Relaxed structures: Fd-3m Ge(100) on Pmc21 InGaN2(100) [wurtzite (11-20)]

2 cells of Ge(100) on 1 of InGaN2(100), with [010] along [001]; the film is strained by +3.4% and −3.7% in the plane and +0.4% along its normal. The learned potential PET-MAD placed the film on the substrate, for up to three pairs of terminations. DFT then relaxed up to 6 Å on each side of the interface, with the rest of the substrate held and the rest of the film rigid, and the same atoms of each slab alone.

The interface (Ga14Ge32H4In14N28), relaxed in r2SCAN+rVV10:
92
Lattice="5.4497 0 0 0 5.8485 0 0 0 60.48" pbc="T T F"
N 1.891 2.066 7.481
N 4.616 3.784 7.477
Ga 0.09 2.215 7.804
Ga 2.816 3.635 7.803
In 2.705 0.974 9.116
In 5.43 4.876 9.114
N 4.872 1.088 9.221
N 2.149 4.763 9.221
N 1.956 2.067 10.843
N 4.682 3.783 10.841
Ga 0.01 2.002 10.894
Ga 2.736 3.847 10.893
In 2.726 1.012 12.529
N 4.896 1.078 12.529
In 0.001 4.837 12.529
N 2.172 4.771 12.529
Ga 0.007 1.987 14.199
N 1.951 2.085 14.199
N 4.676 3.763 14.199
Ga 2.732 3.862 14.199
In 2.726 1.012 15.87
N 4.896 1.078 15.87
In 0.001 4.837 15.87
N 2.172 4.771 15.87
Ga 0.007 1.987 17.54
N 1.951 2.085 17.54
N 4.676 3.763 17.54
Ga 2.732 3.862 17.54
In 2.726 1.012 19.211
N 4.896 1.078 19.211
In 0.001 4.837 19.211
N 2.172 4.771 19.211
Ga 0.007 1.987 20.881
N 1.951 2.085 20.881
N 4.676 3.763 20.881
Ga 2.732 3.862 20.881
In 2.726 1.012 22.552
N 4.896 1.078 22.552
In 0.001 4.837 22.552
N 2.172 4.771 22.552
Ga 0.007 1.987 24.222
N 1.951 2.085 24.222
N 4.676 3.763 24.222
Ga 2.732 3.862 24.222
In 2.718 1.004 25.891
N 4.884 1.068 25.868
N 2.155 4.773 25.869
In 5.435 4.83 25.919
Ga 5.428 1.98 27.515
N 1.924 2.086 27.549
Ga 2.704 3.865 27.513
N 4.645 3.75 27.586
N 4.816 1.031 29.13
N 2.067 4.775 29.14
In 2.661 1.141 29.315
In 5.339 4.711 29.407
Ge 0.36 1.637 30.693
Ge 3.03 4.404 30.788
Ge 4.057 2.593 32.187
Ge 1.321 5.612 32.195
Ge 5.429 4.092 33.601
Ge 2.714 1.147 33.656
Ge 1.355 2.645 35.04
Ge 4.093 5.547 35.055
Ge 0 1.168 36.465
Ge 2.725 4.093 36.465
Ge 4.088 2.63 37.885
Ge 1.363 5.555 37.885
Ge 2.725 1.168 39.306
Ge 0 4.093 39.306
Ge 1.363 2.63 40.726
Ge 4.088 5.555 40.726
Ge 0 1.168 42.147
Ge 2.725 4.093 42.147
Ge 4.088 2.63 43.567
Ge 1.363 5.555 43.567
Ge 2.725 1.168 44.987
Ge 0 4.093 44.987
Ge 1.363 2.63 46.408
Ge 4.088 5.555 46.408
Ge 0.001 1.17 47.829
Ge 2.725 4.094 47.829
Ge 4.087 2.631 49.252
Ge 1.362 5.555 49.252
Ge 2.722 1.17 50.666
Ge 5.447 4.094 50.666
Ge 1.366 2.637 52.05
Ge 4.09 5.561 52.05
H 5.037 0.451 52.979
H 0.435 1.905 53.002
H 2.312 3.375 52.979
H 3.16 4.829 53.002

The strained slab of Fd-3m Ge(100) alone (Ge32H4), relaxed in r2SCAN+rVV10:
36
Lattice="5.4497 0 0 0 5.8485 0 0 0 35.84" pbc="T T F"
Ge 2.907 4.643 6.697
Ge 4.559 0.589 7.532
Ge 3.872 2.836 8.253
Ge 1.252 5.559 8.378
Ge 2.617 1.195 9.771
Ge 5.418 4.001 9.794
Ge 4.034 5.539 11.174
Ge 1.317 2.628 11.267
Ge 5.387 1.17 12.639
Ge 2.662 4.094 12.639
Ge 4.025 2.632 14.06
Ge 1.3 5.556 14.06
Ge 2.662 1.17 15.48
Ge 5.387 4.094 15.48
Ge 1.3 2.632 16.901
Ge 4.025 5.556 16.901
Ge 5.387 1.17 18.321
Ge 2.662 4.094 18.321
Ge 4.025 2.632 19.742
Ge 1.3 5.556 19.742
Ge 2.662 1.17 21.162
Ge 5.387 4.094 21.162
Ge 1.3 2.632 22.583
Ge 4.025 5.556 22.583
Ge 5.388 1.171 24.003
Ge 2.663 4.095 24.003
Ge 4.024 2.632 25.427
Ge 1.299 5.556 25.427
Ge 2.659 1.171 26.841
Ge 5.384 4.095 26.841
Ge 1.303 2.638 28.225
Ge 4.028 5.562 28.225
H 4.974 0.452 29.154
H 0.373 1.907 29.177
H 2.249 3.376 29.154
H 3.098 4.831 29.177

The interface (Ga14Ge32H4In14N28), relaxed in r2SCAN+rVV10:
92
Lattice="5.4497 0 0 0 5.8485 0 0 0 60.48" pbc="T T F"
N 4.89 1.085 7.49
N 2.165 4.765 7.491
In 2.839 0.889 7.598
In 0.112 4.96 7.596
Ga 0.002 1.978 9.108
N 1.946 2.096 9.1
N 4.671 3.754 9.098
Ga 2.727 3.872 9.107
In 2.729 1.014 10.807
N 4.904 1.08 10.806
In 0.004 4.834 10.807
N 2.178 4.769 10.807
Ga 0.007 1.987 12.467
N 1.951 2.085 12.467
N 4.676 3.763 12.467
Ga 2.732 3.862 12.467
In 2.726 1.012 14.138
N 4.896 1.078 14.138
In 0.001 4.837 14.138
N 2.172 4.771 14.138
Ga 0.007 1.987 15.808
N 1.951 2.085 15.808
N 4.676 3.763 15.808
Ga 2.732 3.862 15.808
In 2.726 1.012 17.479
N 4.896 1.078 17.479
In 0.001 4.837 17.479
N 2.172 4.771 17.479
Ga 0.007 1.987 19.149
N 1.951 2.085 19.149
N 4.676 3.763 19.149
Ga 2.732 3.862 19.149
In 2.726 1.012 20.82
N 4.896 1.078 20.82
In 0.001 4.837 20.82
N 2.172 4.771 20.82
Ga 0.007 1.987 22.491
N 1.951 2.085 22.491
N 4.676 3.763 22.491
Ga 2.732 3.862 22.491
In 2.726 1.012 24.161
N 4.896 1.078 24.161
In 0.001 4.837 24.161
N 2.172 4.771 24.161
Ga 0.005 1.996 25.824
N 1.948 2.074 25.838
Ga 2.736 3.844 25.804
N 4.679 3.771 25.844
N 2.158 4.746 27.447
In 2.698 0.992 27.518
N 4.874 1.096 27.478
In 5.428 4.86 27.527
Ga 2.636 3.901 29.137
Ga 5.309 1.942 29.22
N 1.923 1.988 29.248
N 4.657 3.837 29.252
Ge 0.466 4.486 30.662
Ge 3.169 1.528 30.754
Ge 4.234 5.588 32.139
Ge 1.53 2.761 32.202
Ge 0.162 1.235 33.562
Ge 2.909 4.159 33.641
Ge 4.287 2.697 35.024
Ge 1.542 5.649 35.013
Ge 2.914 1.246 36.435
Ge 0.19 4.17 36.435
Ge 1.552 2.708 37.856
Ge 4.277 5.632 37.856
Ge 0.19 1.246 39.277
Ge 2.914 4.17 39.277
Ge 4.277 2.708 40.697
Ge 1.552 5.632 40.697
Ge 2.914 1.246 42.118
Ge 0.19 4.17 42.118
Ge 1.552 2.708 43.538
Ge 4.277 5.632 43.538
Ge 0.19 1.246 44.959
Ge 2.914 4.17 44.959
Ge 4.277 2.708 46.379
Ge 1.552 5.632 46.379
Ge 2.914 1.248 47.8
Ge 0.19 4.172 47.8
Ge 1.551 2.708 49.223
Ge 4.276 5.633 49.223
Ge 0.187 1.248 50.637
Ge 2.911 4.172 50.637
Ge 4.28 2.714 52.021
Ge 1.555 5.639 52.021
H 2.501 0.528 52.95
H 3.349 1.983 52.973
H 5.226 3.453 52.95
H 0.625 4.907 52.973
